Relaxed structures from a DFT study of interstitial H in amorphous In-Ga-Zn oxide (In:Ga:Zn = 1:3:6)

They can include metastable forms and reference structures, such as a clean host or a free molecule. Learned potentials proposed many of the starting structures, and made any amorphous part.

A periodic cell (Ga21HIn7O84Zn42, charge +1), relaxed in r2SCAN:
155
Lattice="12.533 0 0 0 12.533 0 0 0 12.533" pbc="T T T"
Zn 12.198 8.686 0.071
Ga 5.68 9.836 0.145
Ga 12.328 5.521 0.206
Zn 8.144 0.548 0.257
Zn 10.705 2.513 0.255
O 1.591 5.124 0.322
Zn 9.831 10.37 0.372
Zn 2.775 11.163 0.541
In 8.314 4.425 0.555
O 6.256 4.819 0.77
O 3.773 7.494 0.856
O 8.215 9.485 0.934
O 11.712 10.476 0.891
O 8.774 2.367 1.108
O 11.383 4.208 1.072
O 12.003 7.078 1.228
O 11.687 1.144 1.334
Zn 5.15 1.161 1.472
Zn 2.676 6.058 1.541
O 1.918 9.784 1.63
H 2.461 0.919 1.697
O 6.868 0.326 1.779
O 5.033 10.191 1.827
O 2.741 0.057 2.029
O 8.845 5.574 2.237
Zn 10.393 6.649 2.244
Zn 5.459 4.162 2.38
Zn 0.247 10.357 2.495
In 3.462 8.838 2.604
O 4.645 2.472 2.67
Zn 8.102 8.838 2.706
Zn 8.097 1.533 2.755
Zn 12.099 4.03 2.874
O 4.005 5.35 2.884
Zn 6.042 11.45 2.9
Ga 11.346 0.799 3.07
Zn 0.285 7.332 3.079
O 9.941 8.348 3.092
O 9.61 0.131 3.255
O 2.1 6.968 3.264
O 0.096 12.067 3.517
O 11.617 5.853 3.661
Ga 1.895 12.355 3.705
O 1.292 4.002 3.792
O 7.48 10.418 3.828
O 11.329 2.477 3.924
Ga 8.095 5.808 3.911
O 7.292 7.502 3.906
O 6.5 4.896 3.975
Zn 5.314 6.483 4.008
O 0.007 9.084 3.964
Ga 2.55 5.276 4.091
O 4.55 8.277 4.239
O 5.079 0.122 4.278
Ga 4.154 1.771 4.29
O 7.838 2.318 4.448
O 2.561 10.81 4.445
Ga 8.962 11.415 4.404
O 2.371 1.361 4.547
Ga 10.79 8.854 4.59
Zn 9.654 2.66 4.781
Zn 0.955 2.679 5.159
Zn 6.521 3.414 5.32
O 9.309 5.253 5.319
In 6.439 8.958 5.287
Ga 11.152 5.816 5.426
Zn 1.25 9.708 5.385
O 10.107 10.346 5.399
O 4.67 2.95 5.603
Zn 3.852 11.435 5.707
Zn 6.401 12.496 5.671
O 3.265 5.479 5.752
O 11.089 7.596 5.921
Zn 3.624 7.442 5.996
O 8.305 12.155 5.956
O 5.546 10.683 6.147
O 12.511 1.305 6.347
O 5.574 7.241 6.292
O 11.932 4.601 6.492
O 2.149 8.437 6.526
O 9.499 2.736 6.77
Ga 3.693 3.904 6.899
O 7.073 4.543 6.871
O 7.823 9.311 6.874
O 1.929 3.268 6.953
Ga 8.888 4.485 7.047
O 0.225 10.472 6.961
O 3.425 0.185 7.082
Zn 11.431 2.732 7.187
Ga 9.251 10.675 7.221
O 6.393 1.05 7.301
Zn 11.655 8.727 7.343
Ga 12.178 12.224 7.298
Zn 1.925 1.355 7.418
Ga 6.07 5.972 7.453
In 8.483 0.925 7.62
O 10.403 12.183 7.776
Zn 0.777 4.587 7.935
Zn 6.452 10.535 7.867
Ga 4.746 0.964 8.079
O 4.545 5.169 8.124
Zn 1.657 9.2 8.145
O 10.059 9.309 8.293
Zn 8.369 8.272 8.414
O 4.152 2.636 8.457
O 7.998 11.473 8.594
O 0.719 0.446 8.717
O 9.413 5.184 8.683
O 11.986 3.412 8.921
O 7.028 6.765 8.868
O 12.53 8.315 9.024
O 5.226 9.66 8.994
O 1.6 5.762 9.24
O 9.16 1.577 9.414
Zn 3.464 6.053 9.507
O 2.343 10.282 9.476
Zn 5.102 3.755 9.653
O 4.636 12.457 9.708
Ga 7.981 5.464 9.845
O 7.014 3.896 9.871
Ga 4.047 10.637 9.919
Zn 0.229 2.002 9.965
Zn 10.749 4.383 10.033
Zn 5.968 8.248 10.047
Zn 11.05 9.472 9.983
Zn 1.026 11.517 9.975
Zn 10.35 0.16 10.06
Ga 0.482 6.931 10.146
O 7.887 8.987 10.159
Ga 8.14 2.566 10.509
Zn 8.047 10.92 10.469
O 11.694 11.238 10.452
O 4.244 7.405 10.553
O 1.902 2.559 10.709
O 11.799 5.772 10.976
O 4.18 4.751 11.054
Ga 5.67 0.233 11.22
O 11.432 1.412 11.228
O 6.988 1.466 11.416
O 9.424 3.628 11.363
Zn 2.383 4.187 11.431
Zn 2.763 1.152 11.465
O 1.117 7.956 11.543
O 8.216 6.048 11.565
O 10.417 8.762 11.675
O 6.483 11.183 11.669
Zn 2.951 8.377 11.758
O 3.958 10.137 11.765
O 9.276 11.892 11.757
O 1.606 12.156 11.819
In 8.429 8.056 11.95
O 6.249 8.134 12.17
In 5.165 6.277 12.265
O 4.333 0.68 12.384
In 12.095 12.296 12.38

A periodic cell (Ga21HIn7O84Zn42, charge +1), relaxed in HSE06:
155
Lattice="12.533 0 0 0 12.533 0 0 0 12.533" pbc="T T T"
Zn 12.182 8.664 0.067
Ga 5.655 9.833 0.127
Zn 8.134 0.552 0.245
Ga 12.339 5.513 0.209
Zn 10.702 2.515 0.268
O 1.598 5.123 0.33
Zn 9.84 10.356 0.349
In 8.302 4.433 0.546
Zn 2.753 11.147 0.552
O 6.253 4.833 0.752
O 3.779 7.482 0.847
O 8.249 9.444 0.932
O 11.721 10.469 0.883
O 8.758 2.38 1.094
O 11.407 4.2 1.076
O 12.008 7.064 1.233
O 11.657 1.116 1.328
Zn 5.163 1.181 1.465
Zn 2.678 6.058 1.55
H 2.472 0.919 1.706
O 1.938 9.774 1.662
O 6.865 0.324 1.774
O 5.04 10.174 1.818
O 2.738 0.054 2.028
O 8.842 5.567 2.229
Zn 10.404 6.624 2.255
Zn 5.457 4.183 2.374
Zn 0.251 10.356 2.496
In 3.487 8.815 2.586
Zn 8.101 1.529 2.743
O 4.665 2.481 2.674
Zn 8.114 8.834 2.713
Zn 12.102 4.017 2.89
O 4.008 5.358 2.892
Zn 6.047 11.441 2.892
Ga 11.343 0.789 3.067
Zn 0.285 7.331 3.091
O 9.934 8.306 3.123
O 9.61 0.127 3.272
O 2.098 6.958 3.265
O 0.107 12.075 3.5
O 11.626 5.844 3.674
Ga 1.9 12.364 3.707
O 1.302 4.002 3.798
O 7.483 10.415 3.828
O 11.32 2.459 3.916
Ga 8.1 5.816 3.904
O 7.286 7.501 3.912
O 6.512 4.9 3.964
Zn 5.32 6.481 4.031
O 12.53 9.085 3.965
Ga 2.554 5.276 4.092
O 4.548 8.279 4.232
O 5.091 0.127 4.276
Ga 4.171 1.773 4.287
O 7.841 2.321 4.432
Ga 8.958 11.41 4.412
O 2.389 1.37 4.529
O 2.544 10.84 4.478
Ga 10.789 8.846 4.598
Zn 9.655 2.623 4.795
Zn 0.991 2.68 5.169
Zn 6.531 3.425 5.306
O 9.303 5.279 5.327
In 6.437 8.953 5.285
Ga 11.146 5.819 5.432
Zn 1.243 9.717 5.388
O 10.095 10.335 5.397
O 4.681 2.95 5.602
O 3.272 5.477 5.747
Zn 3.856 11.446 5.716
Zn 6.402 12.493 5.678
O 11.105 7.595 5.924
Zn 3.611 7.445 5.987
O 8.308 12.156 5.958
O 5.549 10.675 6.135
O 5.571 7.237 6.28
O 12.52 1.309 6.358
O 11.923 4.608 6.498
O 2.154 8.456 6.531
O 9.496 2.737 6.774
Ga 3.705 3.901 6.897
O 7.077 4.553 6.862
O 7.818 9.309 6.866
O 1.942 3.272 6.961
Ga 8.888 4.486 7.04
O 0.212 10.481 6.967
O 3.432 0.201 7.087
Zn 11.433 2.741 7.192
Ga 9.248 10.675 7.22
O 6.399 1.027 7.317
Zn 11.647 8.73 7.349
Ga 12.171 12.232 7.304
Zn 1.922 1.354 7.431
Ga 6.071 5.975 7.444
In 8.482 0.911 7.627
O 10.396 12.186 7.761
Zn 0.778 4.591 7.933
Zn 6.452 10.53 7.855
Ga 4.75 0.971 8.084
O 4.549 5.172 8.115
Zn 1.64 9.212 8.147
O 10.052 9.313 8.289
Zn 8.366 8.277 8.408
O 4.167 2.641 8.456
O 8.003 11.464 8.589
O 0.708 0.452 8.724
O 9.404 5.186 8.677
O 11.988 3.42 8.926
O 7.028 6.761 8.859
O 12.524 8.317 9.027
O 5.232 9.678 9.005
O 1.597 5.794 9.216
O 9.147 1.574 9.411
Zn 3.463 6.044 9.501
O 2.346 10.31 9.458
Zn 5.108 3.766 9.651
O 4.639 12.461 9.709
Ga 7.978 5.466 9.839
O 7.018 3.899 9.867
Ga 4.043 10.648 9.916
Zn 0.225 2.015 9.979
Zn 10.746 4.402 10.028
Zn 5.963 8.249 10.037
Zn 11.049 9.475 9.978
Zn 1.017 11.522 9.98
Zn 10.337 0.167 10.082
Ga 0.482 6.935 10.145
O 7.885 8.979 10.156
Ga 8.14 2.573 10.504
O 4.246 7.398 10.549
Zn 8.021 10.913 10.466
O 11.686 11.241 10.461
O 1.892 2.555 10.747
O 11.815 5.771 10.981
O 4.183 4.76 11.053
Ga 5.663 0.24 11.219
O 11.429 1.409 11.238
O 6.991 1.46 11.395
O 9.409 3.643 11.358
Zn 2.742 1.136 11.49
Zn 2.408 4.17 11.464
O 1.115 7.962 11.535
O 8.216 6.056 11.555
Zn 2.954 8.363 11.749
O 10.413 8.748 11.66
O 6.46 11.183 11.667
O 3.941 10.14 11.759
O 9.259 11.879 11.753
O 1.59 12.146 11.833
In 8.424 8.055 11.936
O 6.242 8.14 12.159
In 5.168 6.287 12.254
O 4.343 0.722 12.377
In 12.087 12.29 12.379

A periodic cell (Ga21HIn7O84Zn42, charge -1), relaxed in r2SCAN:
155
Lattice="12.533 0 0 0 12.533 0 0 0 12.533" pbc="T T T"
Zn 12.13 8.62 0.003
Ga 12.242 5.47 0.096
Ga 5.756 9.85 0.116
Zn 10.612 2.53 0.198
Zn 8.162 0.621 0.282
O 1.532 5.194 0.31
Zn 9.83 10.348 0.359
In 8.238 4.543 0.528
Zn 2.73 11.233 0.487
O 6.173 4.978 0.796
O 11.729 10.424 0.837
O 11.709 7.001 0.913
O 3.715 7.542 0.865
O 8.185 9.484 0.874
O 11.437 4.105 1.034
O 8.516 2.526 1.093
O 11.256 0.985 1.242
Zn 4.766 1.082 1.51
O 1.979 9.797 1.54
O 6.717 0.406 1.604
Zn 2.439 6.246 1.616
O 3.175 0.019 1.833
O 5.289 10.106 1.853
O 8.837 5.702 2.204
Zn 10.45 6.759 2.27
H 1.46 7.409 2.258
Zn 5.221 4.393 2.352
Zn 0.31 10.29 2.418
In 3.607 9.057 2.539
Zn 7.309 1.98 2.59
Zn 8.132 8.914 2.688
O 5.066 2.529 2.781
Zn 12.118 4.063 2.845
Zn 6.159 11.53 2.834
O 3.666 5.46 2.926
Ga 11.497 0.767 3.01
O 10.029 8.534 2.976
O 0.386 12.134 3.212
Ga 2.244 12.344 3.392
O 11.692 5.925 3.622
O 9.84 0.29 3.684
Zn 0.665 7.245 3.65
O 1.276 3.936 3.821
O 7.56 10.497 3.797
O 11.469 2.442 3.866
O 6.423 5.008 3.927
Ga 8.038 5.896 3.86
O 7.438 7.637 3.984
O 0.072 9.147 4.002
O 5.242 0.118 4.167
O 4.508 8.227 4.161
Ga 4.321 1.716 4.309
O 7.783 2.427 4.33
O 2.69 10.786 4.292
O 2.518 1.337 4.384
Ga 2.513 5.101 4.415
Zn 5.047 6.312 4.371
Ga 10.818 8.906 4.534
Ga 8.991 11.454 4.471
Zn 9.629 2.185 4.575
Zn 0.925 2.436 4.949
O 1.857 6.721 5.056
Zn 6.487 3.498 5.238
O 9.262 5.379 5.276
In 6.413 8.94 5.281
Zn 1.228 9.975 5.332
Ga 11.115 5.822 5.363
O 10.123 10.339 5.443
O 3.901 5.043 5.61
Zn 6.297 12.416 5.702
O 4.885 2.574 5.817
O 11.112 7.617 5.834
Zn 3.387 7.684 5.823
O 8.247 12.129 6.009
O 5.507 10.621 6.149
Zn 3.632 10.986 6.054
O 12.522 1.281 6.288
O 5.399 7.296 6.315
O 11.863 4.628 6.463
O 9.454 2.682 6.591
O 2.626 9.255 6.591
O 7.032 4.597 6.808
O 2.021 3.264 6.89
Ga 8.861 4.447 6.892
O 7.79 9.34 6.881
O 0.181 10.509 6.94
Zn 11.382 2.756 7.04
Ga 3.859 3.707 6.965
O 3.336 0.077 7.114
Ga 9.238 10.674 7.235
Zn 11.605 8.714 7.282
Ga 12.158 12.257 7.298
Zn 1.907 1.368 7.351
Ga 5.965 5.985 7.417
O 6.339 0.724 7.471
In 8.44 0.927 7.618
Zn 0.803 4.559 7.815
O 10.396 12.2 7.767
Zn 6.462 10.619 7.885
Ga 4.657 0.848 8.126
O 4.571 5.087 8.216
Zn 1.58 9.345 8.159
O 10.043 9.278 8.267
Zn 8.315 8.297 8.407
O 4.181 2.55 8.538
O 9.353 5.099 8.585
O 8.076 11.464 8.647
O 0.716 0.477 8.682
O 11.999 3.377 8.784
O 6.985 6.778 8.815
O 0.018 8.343 8.925
O 1.603 5.868 9.009
O 5.222 9.719 8.995
O 9.264 1.717 9.288
Zn 3.431 6.029 9.503
O 2.314 10.268 9.614
Ga 7.944 5.458 9.749
Zn 5.072 3.713 9.76
O 4.546 12.442 9.789
Zn 0.219 2.048 9.929
O 6.994 3.889 9.906
Zn 10.738 4.337 9.891
Zn 11.051 9.513 9.921
Zn 10.339 0.206 9.976
Ga 0.493 6.922 10.043
Zn 5.92 8.256 10.009
Ga 4.04 10.634 9.978
Zn 1.047 11.6 9.97
O 7.839 9.021 10.139
O 11.69 11.27 10.37
Ga 8.21 2.601 10.461
O 4.17 7.444 10.524
Zn 8.046 10.962 10.522
O 1.847 2.608 10.726
O 11.85 5.684 10.805
O 4.119 4.78 11.075
Ga 5.666 0.341 11.229
O 7.186 1.314 11.199
O 11.42 1.429 11.167
O 9.471 3.65 11.345
O 1.076 7.964 11.446
Zn 2.366 4.165 11.544
O 8.224 6.049 11.472
Zn 2.708 1.207 11.554
O 10.363 8.822 11.57
O 6.435 11.241 11.642
Zn 2.882 8.435 11.775
O 3.973 10.161 11.825
O 9.311 11.92 11.791
O 1.539 12.23 11.816
In 8.421 8.048 11.893
O 6.234 8.135 12.104
O 4.465 1.312 12.172
In 5.054 6.353 12.255
In 11.99 12.272 12.318

A periodic cell (Ga21HIn7O84Zn42, charge -1), relaxed in HSE06:
155
Lattice="12.533 0 0 0 12.533 0 0 0 12.533" pbc="T T T"
Zn 12.117 8.603 0.002
Ga 12.245 5.462 0.093
Ga 5.734 9.847 0.095
Zn 10.604 2.534 0.206
Zn 8.144 0.618 0.273
O 1.53 5.194 0.303
Zn 9.836 10.337 0.331
In 8.222 4.554 0.522
Zn 2.735 11.22 0.506
O 6.165 4.991 0.781
O 3.716 7.523 0.847
O 11.733 10.416 0.836
O 11.711 6.985 0.916
O 8.214 9.447 0.87
O 11.458 4.093 1.032
O 8.499 2.547 1.071
O 11.197 0.953 1.242
Zn 4.778 1.086 1.506
O 6.722 0.402 1.609
Zn 2.435 6.23 1.612
O 2.01 9.79 1.576
O 3.178 0.031 1.829
O 5.285 10.098 1.833
O 8.83 5.696 2.199
Zn 5.224 4.403 2.35
Zn 10.457 6.739 2.277
H 1.485 7.417 2.282
Zn 0.326 10.292 2.419
In 3.639 9 2.501
Zn 7.311 1.991 2.579
Zn 8.144 8.91 2.694
O 5.078 2.535 2.772
Zn 6.163 11.518 2.829
Zn 12.125 4.057 2.852
O 3.668 5.463 2.926
Ga 11.492 0.764 3.003
O 10.024 8.498 3.006
O 0.396 12.154 3.168
Ga 2.247 12.363 3.386
O 11.694 5.917 3.636
O 9.862 0.276 3.719
Zn 0.656 7.253 3.674
O 1.284 3.947 3.827
O 7.573 10.497 3.792
O 11.481 2.429 3.861
O 6.429 5.012 3.919
Ga 8.038 5.9 3.856
O 7.425 7.633 3.986
O 0.065 9.158 4.009
O 5.258 0.128 4.158
O 4.505 8.227 4.153
Ga 4.333 1.719 4.298
O 7.801 2.44 4.315
O 2.661 10.841 4.33
O 2.531 1.361 4.36
Ga 2.52 5.109 4.414
Zn 5.051 6.305 4.387
Ga 10.82 8.899 4.545
Ga 8.994 11.445 4.484
Zn 9.638 2.164 4.592
Zn 0.938 2.436 4.946
O 1.866 6.721 5.057
Zn 6.499 3.497 5.229
O 9.261 5.39 5.28
In 6.417 8.929 5.284
Zn 1.215 10.008 5.338
Ga 11.111 5.823 5.371
O 10.114 10.322 5.45
O 3.902 5.038 5.606
Zn 6.302 12.412 5.702
O 4.889 2.583 5.801
O 11.13 7.614 5.838
Zn 3.378 7.713 5.811
O 8.252 12.122 6.016
O 5.514 10.613 6.133
Zn 3.637 10.998 6.055
O 12.528 1.281 6.302
O 5.402 7.292 6.305
O 11.853 4.634 6.475
O 9.455 2.68 6.602
O 2.617 9.27 6.592
O 7.039 4.605 6.798
O 2.027 3.263 6.898
Ga 8.862 4.445 6.89
O 7.788 9.328 6.875
Ga 3.862 3.702 6.954
O 0.169 10.521 6.951
O 3.352 0.094 7.117
Zn 11.385 2.76 7.053
Ga 9.232 10.673 7.24
Zn 11.596 8.721 7.288
Ga 12.149 12.265 7.316
Zn 1.908 1.364 7.363
Ga 5.969 5.983 7.407
O 6.352 0.754 7.453
In 8.441 0.912 7.625
Zn 0.804 4.558 7.817
O 10.389 12.197 7.77
Zn 6.459 10.593 7.872
Ga 4.676 0.862 8.117
O 4.576 5.089 8.201
Zn 1.573 9.368 8.16
O 10.037 9.282 8.27
Zn 8.317 8.293 8.403
O 4.19 2.556 8.528
O 9.347 5.105 8.579
O 8.062 11.455 8.636
O 0.708 0.482 8.694
O 12.001 3.381 8.798
O 6.986 6.769 8.808
O 0.021 8.342 8.921
O 1.601 5.871 9.017
O 5.218 9.719 8.998
O 9.242 1.7 9.295
Zn 3.436 6.026 9.486
O 2.317 10.305 9.597
Zn 5.08 3.724 9.745
Ga 7.943 5.456 9.747
O 4.582 12.438 9.766
Zn 0.215 2.053 9.948
O 6.999 3.891 9.9
Zn 10.735 4.356 9.887
Zn 11.059 9.514 9.918
Zn 10.325 0.205 10.01
Ga 0.492 6.926 10.042
Zn 5.916 8.252 9.997
Ga 4.04 10.648 9.967
Zn 1.039 11.614 9.995
O 7.835 9.01 10.135
O 11.687 11.269 10.391
Ga 8.205 2.603 10.462
O 4.172 7.435 10.517
Zn 8.016 10.953 10.512
O 1.824 2.598 10.789
O 11.853 5.692 10.807
O 4.126 4.788 11.065
Ga 5.66 0.346 11.221
O 7.171 1.326 11.201
O 11.418 1.421 11.186
O 9.459 3.66 11.337
O 1.073 7.974 11.436
Zn 2.385 4.169 11.546
O 8.218 6.055 11.467
Zn 2.675 1.208 11.636
O 10.359 8.805 11.556
O 6.418 11.244 11.643
Zn 2.886 8.423 11.753
O 3.962 10.161 11.81
O 9.287 11.906 11.776
In 8.416 8.047 11.88
O 1.522 12.219 11.851
O 6.227 8.139 12.093
O 4.458 1.3 12.169
In 5.058 6.357 12.239
In 11.985 12.268 12.334

A periodic cell (Ga21In7O84Zn42), relaxed in r2SCAN:
154
Lattice="12.533 0 0 0 12.533 0 0 0 12.533" pbc="T T T"
Zn 12.214 8.674 0.055
Zn 10.683 2.552 0.211
Ga 12.381 5.51 0.188
Ga 5.701 9.828 0.173
Zn 8.162 0.589 0.344
O 1.65 5.166 0.381
Zn 9.817 10.323 0.391
In 8.269 4.471 0.539
Zn 2.698 11.109 0.555
O 6.227 4.933 0.783
O 3.775 7.504 0.904
O 8.193 9.456 0.917
O 11.698 10.435 0.883
O 11.445 4.189 1.059
O 8.518 2.473 1.176
O 12.029 7.07 1.21
O 11.347 1.049 1.275
Zn 4.796 0.95 1.515
Zn 2.691 6.097 1.647
O 1.898 9.657 1.581
O 6.737 0.293 1.681
O 3.142 12.496 1.843
O 5.177 10.053 1.906
O 8.841 5.647 2.207
Zn 10.406 6.684 2.212
Zn 5.453 4.237 2.375
Zn 0.299 10.389 2.446
Zn 7.319 1.885 2.665
In 3.49 8.925 2.677
Zn 8.102 8.875 2.711
O 5.148 2.408 2.755
Zn 12.11 4.057 2.89
Zn 6.072 11.457 2.909
Ga 11.52 0.801 3.05
O 3.99 5.333 2.995
Zn 0.302 7.371 3.05
O 9.963 8.389 3.069
O 0.397 12.163 3.268
O 2.105 7.014 3.363
Ga 2.252 12.361 3.438
O 11.622 5.888 3.635
O 9.859 0.275 3.695
O 1.304 4.049 3.826
O 11.477 2.466 3.916
Ga 8.127 5.857 3.905
O 7.32 7.548 3.918
O 0.018 9.142 3.941
O 7.549 10.457 3.85
O 6.542 4.933 3.987
Zn 5.345 6.496 4.059
Ga 2.526 5.323 4.197
O 5.166 0.116 4.256
Ga 4.317 1.776 4.316
O 4.583 8.276 4.28
O 2.67 10.764 4.313
O 2.519 1.386 4.37
O 7.76 2.273 4.446
Ga 8.997 11.448 4.489
Zn 9.64 2.165 4.615
Ga 10.805 8.881 4.575
Zn 1.013 2.554 5.021
Zn 6.566 3.452 5.348
In 6.477 8.96 5.317
Zn 1.246 9.826 5.302
O 9.293 5.414 5.354
Ga 11.147 5.846 5.398
O 10.114 10.319 5.463
O 4.683 3.047 5.598
Zn 6.322 12.411 5.726
O 3.164 5.591 5.885
O 11.203 7.629 5.884
Zn 3.658 7.52 6.024
Zn 3.662 10.994 5.999
O 8.258 12.096 6.045
O 5.524 10.624 6.214
O 0.028 1.263 6.302
O 5.626 7.188 6.287
O 11.864 4.644 6.511
O 2.602 9.018 6.524
O 9.532 2.673 6.619
O 1.937 3.243 6.896
Ga 3.687 3.905 6.931
O 7.134 4.497 6.922
O 7.819 9.317 6.928
O 0.237 10.482 6.921
Ga 8.97 4.431 6.968
O 3.393 0.098 7.064
Zn 11.453 2.726 7.084
O 6.341 1.035 7.31
Zn 11.628 8.769 7.33
Ga 9.232 10.688 7.274
Ga 12.188 12.23 7.295
Zn 1.932 1.334 7.377
Ga 6.114 5.931 7.463
In 8.429 0.963 7.604
O 10.42 12.181 7.79
Zn 0.783 4.585 7.86
Zn 6.462 10.537 7.945
Ga 4.693 0.901 8.092
O 4.594 5.123 8.148
Zn 1.637 9.297 8.133
O 10.056 9.297 8.317
O 4.111 2.59 8.47
Zn 8.361 8.272 8.455
O 0.729 0.448 8.709
O 9.43 5.094 8.663
O 8.011 11.504 8.656
O 12.025 3.379 8.846
O 7.05 6.75 8.886
O 0.045 8.34 8.969
O 5.199 9.623 9.002
O 1.617 5.838 9.08
O 9.253 1.688 9.3
Zn 3.464 6.014 9.509
O 2.347 10.311 9.53
Zn 5.108 3.683 9.673
O 4.7 12.394 9.691
Ga 8.006 5.422 9.815
Zn 10.373 0.19 9.936
O 7.018 3.872 9.947
Zn 0.256 2.018 9.956
Zn 10.798 4.339 9.99
Zn 11.048 9.462 9.993
Ga 4.063 10.622 9.97
Zn 1.033 11.555 10.008
Ga 0.516 6.929 10.086
Zn 5.953 8.236 10.061
O 7.879 9.033 10.174
O 11.674 11.233 10.399
Ga 8.217 2.556 10.492
O 4.197 7.402 10.561
Zn 8.04 10.984 10.55
O 1.788 2.544 10.938
O 11.879 5.727 10.937
O 4.176 4.743 11.032
Ga 5.676 0.304 11.222
O 11.41 1.412 11.165
O 7.186 1.297 11.269
O 9.485 3.605 11.388
O 8.284 6.03 11.526
O 1.11 7.947 11.502
Zn 2.462 4.122 11.567
O 10.42 8.724 11.666
O 6.413 11.195 11.673
Zn 2.628 1.127 11.769
Zn 2.928 8.377 11.82
O 3.949 10.135 11.82
O 9.316 11.897 11.837
In 8.419 8.039 11.926
O 1.497 12.119 11.882
O 6.241 8.126 12.133
O 4.444 1.205 12.186
In 5.107 6.308 12.256
In 11.94 12.267 12.336

A periodic cell (Ga21HIn7O84Zn42, charge +1), relaxed in r2SCAN:
155
Lattice="12.533 0 0 0 12.533 0 0 0 12.533" pbc="T T T"
Zn 12.176 8.655 0.065
Ga 5.655 9.867 0.118
Zn 10.68 2.574 0.185
Ga 12.339 5.499 0.199
Zn 8.17 0.622 0.346
O 1.604 5.115 0.344
Zn 9.782 10.327 0.427
In 8.263 4.495 0.542
Zn 2.521 11.057 0.456
O 6.218 4.933 0.781
O 3.736 7.492 0.91
O 11.677 10.434 0.879
O 8.14 9.481 0.964
O 11.399 4.192 1.08
O 8.479 2.495 1.187
O 12.011 7.058 1.224
O 11.285 1.06 1.251
Zn 4.796 0.976 1.477
Zn 2.676 6.012 1.591
O 1.857 9.647 1.601
O 6.727 0.31 1.681
O 5.053 10.246 1.897
H 4.361 11.007 1.865
O 3.344 12.198 1.88
O 8.807 5.669 2.22
Zn 10.391 6.673 2.228
Zn 5.458 4.225 2.368
Zn 0.22 10.346 2.47
Zn 7.322 1.931 2.662
O 5.137 2.386 2.747
In 3.331 8.752 2.721
Zn 8.137 8.834 2.74
Zn 12.072 4.044 2.909
O 3.977 5.304 2.95
Ga 11.504 0.813 3.019
Zn 6.262 11.544 2.997
Zn 0.265 7.35 3.078
O 9.996 8.401 3.08
O 0.405 12.178 3.139
O 2.076 6.953 3.314
Ga 2.236 12.295 3.374
O 9.861 0.248 3.672
O 11.601 5.873 3.653
O 1.29 4.001 3.805
O 11.434 2.452 3.916
Ga 8.109 5.852 3.928
O 7.587 10.44 3.871
O 6.531 4.906 3.998
O 7.317 7.548 3.953
O 0.036 9.125 3.97
Zn 5.315 6.455 4.101
Ga 2.524 5.262 4.163
O 5.127 0.084 4.324
O 2.514 1.348 4.254
Ga 4.297 1.781 4.303
O 4.567 8.256 4.255
O 2.64 10.747 4.353
O 7.702 2.164 4.489
Ga 9.051 11.423 4.512
Zn 9.605 2.123 4.626
Ga 10.824 8.863 4.608
Zn 1.023 2.516 5.014
In 6.457 8.956 5.344
Zn 6.562 3.426 5.37
O 9.28 5.398 5.362
Ga 11.133 5.842 5.419
Zn 1.292 9.765 5.385
O 10.144 10.307 5.496
O 4.685 2.992 5.612
Zn 3.863 11.414 5.685
Zn 6.429 12.492 5.725
O 3.253 5.502 5.808
O 11.169 7.616 5.92
Zn 3.642 7.447 6.06
O 8.313 12.108 6.054
O 5.554 10.672 6.188
O 0.033 1.255 6.286
O 5.602 7.189 6.284
O 11.881 4.636 6.501
O 2.227 8.531 6.546
O 9.52 2.675 6.615
O 1.931 3.249 6.891
Ga 3.69 3.898 6.925
O 7.114 4.5 6.923
O 7.807 9.331 6.944
O 3.422 0.215 7.014
Zn 11.455 2.732 7.045
Ga 8.951 4.43 6.98
O 0.245 10.473 6.954
O 6.38 1.062 7.33
Ga 9.241 10.685 7.3
Ga 12.198 12.218 7.28
Zn 1.921 1.367 7.424
Zn 11.649 8.755 7.358
Ga 6.104 5.937 7.469
In 8.468 0.971 7.626
O 10.43 12.193 7.805
Zn 0.774 4.582 7.875
Zn 6.454 10.568 7.934
Ga 4.719 0.955 8.081
O 4.57 5.155 8.143
Zn 1.655 9.214 8.176
O 10.049 9.294 8.332
O 4.127 2.629 8.473
Zn 8.355 8.285 8.472
O 0.724 0.441 8.703
O 9.41 5.104 8.667
O 8.014 11.515 8.667
O 11.988 3.381 8.825
O 7.036 6.769 8.884
O 12.524 8.325 9.034
O 5.189 9.649 8.991
O 1.598 5.795 9.15
O 9.251 1.709 9.33
Zn 3.452 6.042 9.504
O 2.322 10.296 9.53
Zn 5.096 3.728 9.684
O 4.661 12.426 9.677
Ga 7.993 5.446 9.822
Zn 10.38 0.2 9.913
Zn 0.218 2.019 9.921
O 7.004 3.896 9.949
Ga 4.039 10.643 9.94
Zn 10.774 4.338 9.979
Zn 5.94 8.252 10.047
Zn 11.026 9.439 10.019
Zn 0.982 11.526 9.98
Ga 0.481 6.908 10.117
O 7.839 9.042 10.197
O 11.643 11.226 10.409
Ga 8.193 2.578 10.498
O 4.206 7.42 10.561
Zn 8.044 10.997 10.557
O 1.83 2.565 10.75
O 4.155 4.769 11.042
O 11.83 5.719 10.955
Ga 5.659 0.331 11.197
O 11.404 1.425 11.155
O 7.16 1.326 11.287
O 9.46 3.624 11.401
Zn 2.401 4.148 11.471
O 8.232 6.059 11.537
O 1.092 7.93 11.532
Zn 2.629 1.144 11.587
O 10.374 8.733 11.702
O 6.394 11.226 11.664
Zn 2.913 8.356 11.8
O 3.913 10.146 11.807
O 9.301 11.902 11.863
O 1.458 12.173 11.853
In 8.376 8.062 11.96
O 4.394 1.179 12.175
O 6.197 8.162 12.193
In 5.101 6.308 12.26
In 11.881 12.269 12.328
